Relaxed surfaces of Cs2Ga2B2O7 (P21/c)

Miller indices refer to the conventional cell with roughly a = 8.8 Å, b = 8.1 Å, c = 12.2 Å, beta = 103.5°. A slab's termination, or an adsorbate's site, needn't be the most stable one. Unless it was free, the lattice is the bulk crystal's, which may come from another functional.

A (012) slab (24 B, 24 Cs, 24 Ga and 84 O atoms), relaxed in r2SCAN with the first 62 atoms held:
156
Lattice="8.8317 0 0 -2.8686 20.0565 0 0 0 30.819" pbc="T T F"
Cs -0.07 13.153 12.463
Cs 6.055 3.307 12.663
O 2.05 10.506 12.889
O 4.695 19.633 12.891
O 5.424 14.428 12.976
O 3.408 5.104 13.058
O 6.782 9.026 13.144
O 1.268 19.956 13.143
Cs 2.777 16.225 13.37
Cs 0.07 6.379 13.57
Cs 1.365 1.454 13.691
Cs 4.62 11.619 13.925
O -0.529 10.537 14.244
B 7.317 9.575 14.287
O -0.905 15.598 14.307
B 1.314 19.286 14.336
Ga 6.126 15.224 14.447
Ga 1.271 10.292 14.559
Ga 4.084 19.863 14.61
O 5.348 16.882 14.741
Ga 3.314 5.011 14.869
O 0.108 18.965 14.919
O 2.495 18.985 14.976
O 6.858 1.562 15.061
O 6.129 6.439 15.218
O 1.542 8.574 15.186
O 3.929 8.622 15.222
O 0.598 14.002 15.162
B 0.081 15.269 15.213
O 2.032 3.776 15.308
B 2.749 7.922 15.318
B 6.083 5.099 15.501
O 6.8 9.245 15.512
O 4.903 4.399 15.597
O 7.29 4.448 15.633
O 2.703 6.582 15.601
B 5.882 17.808 15.606
O 5.365 19.075 15.657
O 1.974 11.459 15.758
O 3.469 14.093 15.843
O 5.855 14.113 15.9
Ga 5.518 8.01 15.95
O 0.616 16.196 16.078
Ga 1.879 13.215 16.209
Ga 7.561 2.729 16.26
Ga -0.163 17.854 16.372
B 1.515 3.446 16.532
B 4.649 13.792 16.483
O -1.963 17.48 16.512
O 0.529 2.484 16.575
Cs 4.211 1.403 16.894
Cs -1.365 11.567 17.128
Cs -0.07 6.642 17.249
Cs 3.186 16.853 17.449
O 2.05 3.996 17.675
O 4.695 13.122 17.677
O 5.424 7.917 17.761
O 0.54 18.65 17.843
O 6.782 2.515 17.93
O 1.268 13.445 17.928
Cs 2.777 9.714 18.156
Cs -2.799 19.925 18.356
Cs -1.467 19.434 7.75
O 8.175 1.115 8.201
O -1.725 15.392 8.339
Cs -0.456 13.024 8.446
Cs 5.716 2.344 8.462
O 5.411 5.946 8.801
Cs 1.778 7.393 8.954
B -1.442 16.02 9.442
O -0.499 17.127 9.492
O 1.879 2.059 9.594
Ga 0.03 1.809 9.661
Ga 6.857 6.467 9.922
B 4.777 5.555 9.969
O 8.088 3.479 10.082
O 3.449 5.252 10.071
O -0.288 5.818 10.126
O 1.528 15.095 10.132
O 6.904 8.245 10.168
Ga 1.11 16.857 10.151
O 3.436 0.426 10.315
B 2.87 1.685 10.439
O 6.026 12.948 10.435
O 2.507 13.03 10.363
B 2.715 14.42 10.354
B -0.007 4.512 10.547
O 2.119 10.147 10.54
O 3.869 15.044 10.593
Ga 3.3 11.489 10.661
O -1.937 15.745 10.736
B 6.106 11.645 10.777
O -1.52 11.042 10.949
O 4.935 10.885 10.968
O 6.306 0.639 11.12
O 5.619 5.623 11.08
O 2.03 17.996 11.09
O 8.689 0.777 11.233
Ga 5.564 14.594 11.159
O 3.389 2.553 11.399
Ga 1.868 19.813 11.413
Ga 2.786 4.295 11.532
O 0.96 4.381 11.522
Ga -1.28 9.279 11.468
B 7.502 0.329 11.729
O 0.524 8.964 11.815
B 1.519 9.872 11.77
Cs 4.223 7.851 12.255
Cs -1.578 18.174 12.29
Cs -1.291 14.903 18.529
Cs 4.608 5.17 18.564
B 7.313 3.149 19.049
O -0.524 4.058 19.004
B 1.329 12.693 19.09
O -0.96 8.64 19.297
Ga 6.045 8.726 19.287
Ga 1.28 3.742 19.351
O 5.443 10.468 19.42
Ga 4.095 13.264 19.406
O 0.143 12.244 19.586
O 3.213 7.399 19.739
O 2.525 12.382 19.699
O 3.933 15.082 19.729
Ga 0.399 18.484 19.66
O 1.52 1.979 19.87
O 3.897 2.136 19.851
B 2.726 1.376 20.042
O -0.932 17.333 20.083
Ga 5.531 1.532 20.158
O 2.094 18.033 20.226
O 6.713 2.874 20.279
B 0.007 8.509 20.272
O 2.805 0.073 20.384
B 5.962 11.336 20.38
O 5.395 12.595 20.504
B 3.248 18.658 20.465
O 3.456 20.048 20.456
O 1.927 4.776 20.651
O 0.288 7.203 20.693
O 5.382 7.769 20.748
O 0.743 9.542 20.737
Ga 4.854 16.22 20.668
O 4.435 17.982 20.687
Ga 1.974 6.554 20.897
B 4.055 7.466 20.85
O 6.953 10.963 21.225
Ga -0.03 11.212 21.158
O 6.462 15.95 21.327
B -1.426 17.057 21.377
Cs 7.054 5.628 21.865
O 3.421 7.075 22.018
Cs 3.116 10.677 22.357
Cs -2.412 20.053 22.373
O -1.144 17.686 22.48
O 0.656 11.907 22.618
Cs -1.402 13.644 23.069

A (012) slab (40 B, 40 Cs, 40 Ga and 140 O atoms), relaxed in r2SCAN with the first 62 atoms held:
260
Lattice="8.8317 0 0 -2.8686 20.0565 0 0 0 40.3903" pbc="T T F"
Cs -0.07 6.642 17.249
Cs 3.186 16.853 17.449
O 2.05 3.996 17.675
O 4.695 13.122 17.677
O 5.424 7.917 17.761
O 0.54 18.65 17.843
O 6.782 2.515 17.93
O 1.268 13.445 17.928
Cs 2.777 9.714 18.156
Cs -2.799 19.925 18.356
Cs -1.504 15 18.477
Cs 4.62 5.108 18.711
O -0.529 4.026 19.03
B 7.317 3.064 19.073
O -0.905 9.087 19.093
B 1.314 12.775 19.122
Ga 6.126 8.713 19.233
Ga 1.271 3.781 19.345
Ga 4.084 13.352 19.395
O 5.348 10.371 19.527
O 0.108 12.454 19.704
Ga 0.445 18.557 19.654
O 2.495 12.474 19.761
O 3.989 15.108 19.847
O 0.598 7.492 19.948
O 1.542 2.063 19.971
O 3.929 2.111 20.007
B 0.081 8.759 19.998
O 3.261 19.985 20.003
B 2.749 1.411 20.104
O -0.837 17.322 20.093
O 6.8 2.735 20.297
B 3.215 18.645 20.287
O 2.703 0.072 20.387
B 5.882 11.298 20.392
O 5.365 12.565 20.443
O 2.034 17.945 20.383
O 4.421 17.994 20.419
O 1.974 4.948 20.544
O 3.469 7.582 20.629
Ga 5.518 1.5 20.736
O 5.855 7.602 20.686
O 0.616 9.686 20.864
Ga 1.879 6.704 20.995
Ga 4.692 16.275 21.046
Ga -0.163 11.343 21.157
B 4.649 7.281 21.268
O 6.868 10.97 21.297
B -1.354 16.992 21.318
O 6.492 16.03 21.361
Cs 1.343 14.949 21.68
Cs 7.467 5.057 21.914
Cs 8.762 0.131 22.034
Cs 3.186 10.342 22.235
O 5.424 1.407 22.547
O 4.695 6.611 22.462
O -0.819 17.541 22.46
O 0.54 12.139 22.629
O 1.268 6.935 22.714
O 3.913 16.061 22.716
Cs 2.777 3.204 22.941
Cs 6.033 13.414 23.142
Cs -2.264 18.832 7.579
O 7.96 0.932 8.258
Cs -0.782 13.172 8.394
O -2.144 15.613 8.351
Cs 5.518 2.253 8.521
O 5.275 5.983 8.806
Cs 1.648 7.397 8.906
O -0.578 17.08 9.426
B -1.607 16.069 9.451
Ga -0.133 1.675 9.668
O 1.69 2.02 9.662
Ga 6.738 6.41 9.936
O 7.931 3.377 10.031
O 3.304 5.267 10.036
B 4.641 5.537 9.953
O -0.418 5.722 10.066
O 6.798 8.181 10.251
O 1.473 15.126 10.259
Ga 0.928 16.842 10.313
O 2.143 10.195 10.354
O 5.885 12.933 10.415
O 3.144 0.347 10.519
B 2.677 1.648 10.505
B -0.156 4.407 10.487
B 2.669 14.483 10.561
O 3.825 15.157 10.689
O 2.484 13.127 10.78
O -1.913 15.659 10.768
O 7.204 11.051 10.932
B 5.986 11.669 10.903
O 6.089 0.523 11.098
O 5.488 5.519 11.064
Ga 3.18 11.529 11.091
Ga 5.499 14.58 11.184
O 8.463 0.701 11.29
O 3.288 2.569 11.364
Ga 7.498 9.302 11.447
O 4.864 10.992 11.39
O 1.659 17.967 11.426
O 0.807 4.271 11.466
Ga 2.64 4.295 11.478
B 1.476 9.933 11.53
Ga 1.635 19.813 11.579
B 7.271 0.228 11.743
O 0.502 9.03 11.667
Cs 4.215 7.869 12.224
Cs -1.725 18.226 12.294
Cs -0.205 13.324 12.381
O 2.021 10.704 12.611
Cs 5.953 3.134 12.687
O 4.406 19.514 12.9
O 3.134 5.169 13.011
O 5.502 14.348 13.002
O 6.862 8.994 13.163
O 4.077 0.119 13.337
Cs -0.015 6.326 13.421
Cs 2.801 16.262 13.507
Cs 1.264 1.579 13.641
O -0.486 10.572 14.212
B 7.397 9.563 14.286
Cs 4.851 11.575 14.332
O -0.895 15.617 14.316
Ga 1.324 10.406 14.412
B 1.207 19.342 14.422
Ga 6.144 15.23 14.451
Ga 3.972 19.831 14.644
O 5.353 16.872 14.739
Ga 3.22 5.073 14.808
O 1.644 8.655 14.855
O -0.01 18.937 14.92
O 6.824 1.531 15.103
O 0.605 14.01 15.144
O 2.372 18.982 15.072
O 6.101 6.458 15.189
B 2.811 8.015 15.217
B 0.074 15.277 15.228
O 1.887 3.919 15.307
O 3.991 8.729 15.253
O 4.815 4.444 15.52
B 6.015 5.112 15.464
O 6.896 9.237 15.524
O 7.209 4.448 15.642
O 2.741 6.699 15.566
O 2.052 11.518 15.64
B 5.843 17.801 15.632
O 5.27 19.039 15.689
O 3.48 14.147 15.875
O 5.868 14.143 15.931
Ga 5.561 8.026 15.952
O 0.577 16.174 16.137
Ga 1.891 13.256 16.198
Ga 7.53 2.729 16.254
Ga -0.203 17.847 16.39
B 1.461 3.497 16.533
B 4.66 13.834 16.508
O -2.01 17.482 16.55
O 0.5 2.514 16.584
Cs 4.172 1.433 16.886
Cs -1.302 11.572 17.158
Cs 7.265 8.485 23.232
Cs 1.791 18.624 23.505
O 7.973 2.575 23.84
O 5.463 17.543 23.807
B 1.304 6.223 23.883
B 4.502 16.56 23.857
Ga 6.166 2.21 24
Ga -1.567 17.327 24.137
Ga 4.072 6.801 24.192
O 5.386 3.883 24.253
Ga 0.402 12.03 24.438
O 0.095 5.914 24.459
O 2.483 5.91 24.515
O 0.694 1.018 24.701
O -1.245 15.608 24.748
B 0.12 2.256 24.758
O 3.911 8.539 24.75
O 3.222 13.358 24.824
O -0.932 10.819 24.867
B -0.052 14.944 24.926
O 1.148 15.612 24.87
O 1.972 11.327 25.138
O 4.076 16.137 25.084
B 5.889 4.78 25.162
O 5.358 6.046 25.246
B 3.152 12.042 25.173
O -0.138 13.599 25.201
O 3.592 1.074 25.319
O -0.861 18.526 25.287
O 5.973 1.12 25.47
O 4.319 11.402 25.535
Ga 2.743 14.983 25.582
Ga 1.991 0.225 25.746
O 0.61 3.185 25.652
Ga -0.181 4.826 25.939
B 4.756 0.714 25.968
Ga 4.639 9.65 25.978
O 6.858 4.44 26.074
Cs 1.112 8.482 26.059
B -1.434 10.493 26.104
O 6.45 9.484 26.179
Cs 4.699 18.477 26.749
Cs 3.162 3.794 26.884
Cs 5.978 13.731 26.97
O 1.886 19.937 27.054
O -0.899 11.063 27.227
O 0.461 5.708 27.388
O 2.829 14.887 27.38
O 1.557 0.542 27.491
Cs 0.01 16.922 27.703
O 3.942 9.352 27.779
Cs 6.168 6.732 28.009
Cs 7.688 1.831 28.096
Cs 1.749 12.188 28.166
B -1.307 19.829 28.647
O 5.461 11.027 28.724
Ga 4.328 0.243 28.812
B 4.487 10.124 28.86
Ga -1.535 10.755 28.943
Ga 3.323 15.762 28.913
O 5.156 15.785 28.924
O 4.304 2.09 28.964
O 1.099 9.064 29.001
O 2.675 17.488 29.026
O -2.499 19.355 29.101
Ga 0.464 5.477 29.207
Ga 2.783 8.527 29.299
O 0.475 14.537 29.326
O -0.125 19.534 29.293
B -0.023 8.388 29.487
O -1.241 9.006 29.458
O 7.876 4.397 29.623
O 3.479 6.93 29.61
O 2.138 4.9 29.701
B 3.294 5.573 29.83
B 6.119 15.65 29.903
B 3.286 18.409 29.886
O 2.819 19.709 29.872
O 0.078 7.124 29.975
O 3.821 9.862 30.036
Ga 5.035 3.214 30.077
O 4.49 4.931 30.131
O -0.835 11.876 30.139
O 6.381 14.335 30.324
B 1.323 14.519 30.437
O 2.659 14.79 30.354
O -1.968 16.68 30.359
Ga -0.775 13.647 30.454
O 4.274 18.037 30.728
Ga 6.097 18.382 30.722
B 7.57 3.987 30.939
O 6.541 2.977 30.964
Cs 4.315 12.659 31.485
O 0.688 14.074 31.585
Cs 0.445 17.804 31.87
O 8.107 4.444 32.039
Cs 6.745 6.884 31.996
O -1.997 19.124 32.132
Cs 8.227 1.224 32.811

A (10-1) slab (16 B, 16 Cs, 16 Ga and 56 O atoms), relaxed in r2SCAN with the first 64 atoms held:
104
Lattice="8.0802 0 0 0 13.2915 0 0 0 34.8369" pbc="T T F"
O 0.106 5.719 12.62
O 5.937 8.72 12.866
O 8.025 10.718 13.118
O 0.672 3.445 13.18
B 0.906 4.798 13.261
B 1.191 11.243 13.331
B 5.231 2.75 13.613
B 4.946 9.195 13.683
O 3.984 3.276 13.826
O 4.712 10.549 13.764
O 1.897 5.274 14.078
O 4.146 8.275 14.324
O 5.852 1.92 14.517
O 1.795 10.952 14.534
Cs 0.983 7.966 14.683
Cs 0.955 0.957 14.807
Ga 3.551 11.288 15.007
Ga 3.152 4.361 15.054
O 3.781 13.085 15.122
Ga 4.928 1.006 15.836
O 4.3 5.574 15.769
Ga 4.53 7.37 15.884
Cs 7.125 4.41 16.083
Cs 7.097 10.692 16.207
O 2.228 3.447 16.374
O 6.285 7.707 16.356
O 3.934 10.384 16.567
O 6.183 0.093 16.812
O 4.096 2.091 17.065
O 3.368 8.11 17.127
B 3.134 9.463 17.208
B 2.849 2.617 17.277
B 7.174 0.569 17.629
B 6.889 7.415 17.56
O 7.408 1.922 17.71
O 0.056 7.941 17.772
O 2.143 9.939 18.025
O 7.975 12.939 18.27
O 2.245 2.325 18.481
O 6.268 6.584 18.463
Cs 3.057 12.631 18.63
Cs 3.085 5.622 18.754
Ga 0.49 2.661 18.953
Ga 0.888 9.026 19.001
O 0.259 4.458 19.068
O 7.821 10.238 19.715
Ga 7.192 5.67 19.783
Ga 7.591 12.035 19.83
Cs 4.995 9.075 20.03
Cs 5.023 2.065 20.154
O 1.812 8.112 20.32
O 5.835 12.371 20.303
O 0.106 1.757 20.513
O 5.937 4.758 20.759
O 8.025 6.756 21.011
O 0.672 12.774 21.073
B 0.906 0.836 21.154
B 1.191 7.281 21.224
B 5.231 12.08 21.506
B 4.946 5.233 21.576
O 4.712 6.587 21.657
O 3.984 12.605 21.719
O 1.897 1.312 21.971
O 4.146 4.312 22.217
Cs 7.328 7.806 7.763
Cs 8.042 1.735 8.017
O 7.414 4.529 8.104
O 7.234 10.508 8.426
B 7.351 4.594 9.411
B 7.589 11.304 9.375
O 0.437 12.37 9.422
O 6.808 5.816 10.015
O 7.805 3.587 10.272
O 7.017 11.251 10.774
O 0.014 8.403 11.061
Ga 0.306 12.668 11.24
Ga 7.691 6.711 11.253
O 7.73 0.954 11.772
Ga 7.562 2.774 11.889
Ga 7.133 9.739 11.873
Cs 4.371 5.789 12.114
Cs 4.703 13.106 12.055
O 5.838 3.107 12.438
O 1.675 12.146 12.401
O 1.798 6.924 22.399
O 5.716 11.177 22.436
Cs 0.331 4.243 22.723
Cs 0.662 10.217 22.782
Ga 3.522 7.257 22.948
Ga 3.093 0.292 22.964
O 3.69 9.078 23.065
Ga 3.651 3.321 23.584
Ga 4.346 10.655 23.597
O 4.054 1.628 23.776
O 2.976 12.072 24.063
O 3.765 6.444 24.565
O 2.767 4.216 24.822
B 3.311 5.437 25.426
O 4.477 10.953 25.415
B 3.549 12.019 25.462
O 3.194 12.815 26.411
O 3.374 5.503 26.733
Cs 4.002 8.296 26.82
Cs 3.288 2.226 27.074

A (10-1) slab (24 B, 24 Cs, 24 Ga and 84 O atoms), relaxed in r2SCAN with the first 64 atoms held:
156
Lattice="8.0802 0 0 0 13.2915 0 0 0 42.7299" pbc="T T F"
O 3.934 10.384 16.567
O 6.183 0.093 16.812
O 4.096 2.091 17.065
O 3.368 8.11 17.127
B 3.134 9.463 17.208
B 2.849 2.617 17.277
B 7.174 0.569 17.629
B 6.889 7.415 17.56
O 7.408 1.922 17.71
O 0.056 7.941 17.772
O 2.143 9.939 18.025
O 7.975 12.939 18.27
O 2.245 2.325 18.481
O 6.268 6.584 18.463
Cs 3.057 12.631 18.63
Cs 3.085 5.622 18.754
Ga 0.49 2.661 18.953
Ga 0.888 9.026 19.001
O 0.259 4.458 19.068
O 7.821 10.238 19.715
Ga 7.192 5.67 19.783
Ga 7.591 12.035 19.83
Cs 4.995 9.075 20.03
Cs 5.023 2.065 20.154
O 1.812 8.112 20.32
O 5.835 12.371 20.303
O 0.106 1.757 20.513
O 5.937 4.758 20.759
O 8.025 6.756 21.011
O 0.672 12.774 21.073
B 0.906 0.836 21.154
B 1.191 7.281 21.224
B 5.231 12.08 21.506
B 4.946 5.233 21.576
O 4.712 6.587 21.657
O 3.984 12.605 21.719
O 1.897 1.312 21.971
O 4.146 4.312 22.217
O 1.795 6.989 22.427
O 5.852 11.249 22.41
Cs 0.983 4.004 22.576
Cs 0.955 10.286 22.7
Ga 3.152 0.399 22.947
Ga 3.551 7.326 22.9
O 3.781 9.123 23.015
O 4.3 1.611 23.662
Ga 4.928 10.335 23.729
Ga 4.53 3.408 23.777
Cs 7.125 0.448 23.976
Cs 7.097 6.73 24.1
O 6.285 3.744 24.249
O 2.228 12.777 24.267
O 3.934 6.421 24.46
O 6.183 9.422 24.705
O 3.368 4.147 25.02
O 4.096 11.42 24.958
B 3.134 5.501 25.101
B 2.849 11.946 25.17
B 6.889 3.453 25.453
B 7.174 9.898 25.522
O 7.408 11.251 25.603
O 0.056 3.978 25.665
O 2.143 5.976 25.918
O 7.975 8.977 26.163
Cs 6.884 1.962 8.442
Cs 6.615 7.941 8.362
O 6.784 10.676 8.596
O 5.423 4.338 9.128
O 0.079 12.561 9.417
B 7.281 11.467 9.481
B 6.243 4.784 10.064
O 7.404 4.081 10.477
O 5.962 6.037 10.697
O 6.928 11.352 10.962
O 7.94 8.289 11.079
Cs 3.216 4.795 11.179
Ga 0.112 12.863 11.24
O 7.574 1.199 11.632
Ga 7.244 2.981 11.937
Ga 6.954 6.968 11.882
Ga 7.229 9.762 11.878
Cs 4.52 13.101 12.054
O 5.467 3.099 12.394
O 1.394 12.241 12.403
O 5.924 8.598 12.655
O 0.355 3.642 13.172
O 7.741 5.972 13.18
O 0.038 10.446 13.311
B 1.156 11.24 13.342
B 0.573 4.967 13.448
B 4.98 2.769 13.629
B 4.97 9.055 13.593
O 4.851 10.42 13.73
O 3.689 3.134 13.919
O 1.71 5.323 14.13
O 4.225 8.151 14.27
O 1.965 11.05 14.419
O 5.754 2.022 14.495
Cs 1.011 1.131 14.695
Cs 1.148 8.049 14.818
Ga 3.702 11.247 14.961
O 3.921 13.046 15.022
Ga 3.011 4.403 15.059
Ga 4.946 1.025 15.825
O 4.175 5.559 15.824
Ga 4.532 7.333 15.885
Cs 6.965 4.412 16.136
Cs 7.119 10.688 16.262
O 2.184 3.445 16.405
O 6.277 7.703 16.361
O 6.224 2.624 26.325
O 2.237 11.658 26.368
Cs 3.079 8.673 26.468
Cs 2.925 1.658 26.594
Ga 0.492 12.028 26.845
O 0.135 0.51 26.906
Ga 0.906 5.044 26.905
Ga 7.051 1.666 27.671
O 7.961 6.315 27.708
Ga 7.743 8.114 27.769
Cs 5.189 11.312 27.912
Cs 5.051 4.938 28.035
O 1.713 4.047 28.235
O 6.005 8.311 28.311
O 0.185 11.21 28.46
O 5.75 0.746 28.6
O 7.729 2.936 28.811
O 0.811 8.941 29
B 0.94 3.3 29.101
B 0.93 10.306 29.137
B 4.613 1.102 29.282
B 5.196 8.121 29.388
O 4.078 8.915 29.418
O 3.701 0.097 29.55
O 4.395 2.427 29.558
O 1.884 10.763 30.075
O 1.427 2.97 30.336
O 5.434 7.12 30.327
Cs 0.48 6.26 30.676
Ga 3.204 3.089 30.793
Ga 2.914 12.393 30.848
Ga 3.189 9.599 30.852
O 3.534 4.871 31.098
Ga 4.152 6.498 31.49
Cs 7.256 1.275 31.551
O 3.9 11.072 31.651
O 2.887 8.009 31.768
O 1.922 0.033 32.033
O 3.364 1.988 32.253
B 2.203 1.285 32.666
B 3.241 7.893 33.249
O 4.119 6.8 33.313
O 1.383 1.731 33.602
O 2.744 8.685 34.134
Cs 2.844 4.107 34.288
Cs 2.575 11.42 34.368

A (013) slab (24 B, 24 Cs, 24 Ga and 84 O atoms), relaxed in r2SCAN with the first 66 atoms held:
156
Lattice="8.8317 0 0 -2.8686 26.9947 0 0 0 29.1153" pbc="T T F"
B 4.649 6.976 12.321
O 0.616 9.414 12.348
O 3.989 14.931 12.309
O 5.365 12.322 12.445
O 5.424 0.967 12.537
Cs 7.467 4.672 12.561
Ga 0.445 18.359 12.731
Ga -0.163 10.993 12.931
O -0.837 17.066 12.944
O 6.868 10.6 13.003
B 4.448 22.953 12.968
Cs 1.752 25.029 12.974
O 5.434 23.908 13.096
Cs 2.777 2.666 13.244
O 2.034 17.628 13.34
O 3.261 19.702 13.328
O 4.695 6.105 13.377
O 4.421 17.669 13.384
B 3.215 18.334 13.369
Ga -1.598 23.611 13.362
O 1.268 6.378 13.682
Ga 4.692 15.867 13.696
O -0.166 19.776 13.731
B -0.12 21.144 13.689
O -1.327 21.809 13.675
O 1.06 21.85 13.719
Cs 3.186 9.817 13.814
O 6.492 15.57 13.962
Ga 6.126 1.49 14.127
O 7.927 1.883 14.055
Cs 1.343 14.449 14.085
B -1.354 16.524 14.091
O 3.931 22.412 14.114
Ga 2.649 21.119 14.327
Cs 7.328 7.811 14.497
O 0.54 11.516 14.521
O 0.598 0.161 14.614
O 5.348 3.069 14.71
B 1.314 5.507 14.738
O -0.895 24.547 14.749
B 0.081 1.399 14.888
Ga 4.084 6.027 15.109
O 3.469 0.129 15.3
O 0.108 5.088 15.254
O 2.495 5.098 15.314
Cs 6.033 12.68 15.251
O 3.913 15.36 15.301
O -0.819 16.862 15.313
O 5.855 0.139 15.36
Cs 5.894 19.542 15.362
Ga -0.989 26.195 15.505
B 5.882 3.828 15.726
O 0.616 2.158 15.904
O 3.989 7.675 15.865
B 1.78 26.715 15.876
O 5.365 5.066 16
O 2.555 20.706 16.093
Cs 4.598 24.411 16.117
Ga 0.445 11.103 16.287
Ga -0.163 3.737 16.487
O -0.837 9.81 16.5
B 4.448 15.698 16.523
Cs 1.752 17.773 16.529
O 6.868 3.345 16.559
O 5.434 16.652 16.651
Cs -0.092 22.405 16.8
Cs 7.767 6.885 8.313
O 6.177 4.24 8.933
Cs 3.981 5.827 8.941
O 5.329 8.258 8.995
O -0.328 4.144 9.296
O -0.416 24.077 9.388
B 7.177 3.633 9.509
Cs 2.848 9.837 9.627
O 2.338 24.747 9.726
Ga 0.701 25.454 9.661
B 3.373 25.68 9.84
O 3.119 26.982 9.809
B 2.905 1.389 10.043
O 1.666 1.996 9.981
O 4.654 25.174 10.003
O -0.069 26.987 9.985
O 4.017 2.103 10.236
Ga 1.128 3.692 10.165
O -2.221 22.842 10.297
O 7.121 2.586 10.465
Ga 6.04 8.763 10.539
O -0.963 9.103 10.537
Cs 1.619 16.014 10.491
Cs 1.461 21.245 10.486
B -1.15 23.705 10.477
O 2.496 13.002 10.554
Ga 5.087 23.637 10.747
Ga 5.665 1.527 10.801
O 0.63 7.437 10.983
O 0.465 18.777 10.995
O 5.236 10.293 11.25
O 1.951 4.782 11.266
B 0.061 8.666 11.317
Cs 6.347 19.171 11.372
O 0.394 12.205 11.596
B 1.722 12.459 11.597
Cs 0.016 0.2 11.681
O 3.464 7.345 11.71
O 3.941 22.652 11.721
O -0.829 24.177 11.728
O 5.847 7.441 11.867
Ga 3.901 13.187 11.874
Ga 1.854 6.513 11.967
B 5.859 11.064 12.181
O 2.502 12.285 12.736
Ga 4.952 8.807 16.807
O 2.094 10.426 16.799
O 3.35 12.502 16.783
O 1.799 25.664 16.771
O 4.477 10.514 16.907
B 3.233 11.115 16.864
Ga -1.597 16.246 16.875
O -1.324 14.445 17.075
B -0.08 13.932 17.219
O 1.018 14.828 17.242
O -1.708 25.988 17.185
O 0.222 12.619 17.303
Ga 2.581 13.987 17.26
O 6.457 8.31 17.543
B 7.8 8.872 17.529
Cs 3.028 2.677 17.633
O 3.858 15.203 17.674
Ga 3.152 21.159 17.757
O 0.416 4.204 18.103
Cs 1.926 6.626 18.138
O 0.392 19.907 18.05
O 5.058 21.38 18.101
O 2.583 22.847 18.178
B -1.527 25.125 18.219
Cs 7.157 0.912 18.335
O -0.165 8.329 18.341
O -0.962 17.073 18.347
O 6.135 24.457 18.632
Ga 1.229 25.919 18.562
Cs 6.964 5.69 18.799
O 6.312 19.431 18.822
O -0.349 24.861 18.831
O 4.328 0.612 18.931
Ga -0.804 18.728 18.941
B 6.024 20.739 18.924
O 2.607 19.926 19.028
B 1.265 19.653 19.113
B 2.93 23.618 19.288
Ga 5.494 22.989 19.381
O 2.297 24.751 19.589
Cs 4.446 17.304 19.674
O -2.183 21.613 19.789
O 0.639 18.996 20.153
O 3.914 23.142 20.164
Cs 0.355 22.889 20.967
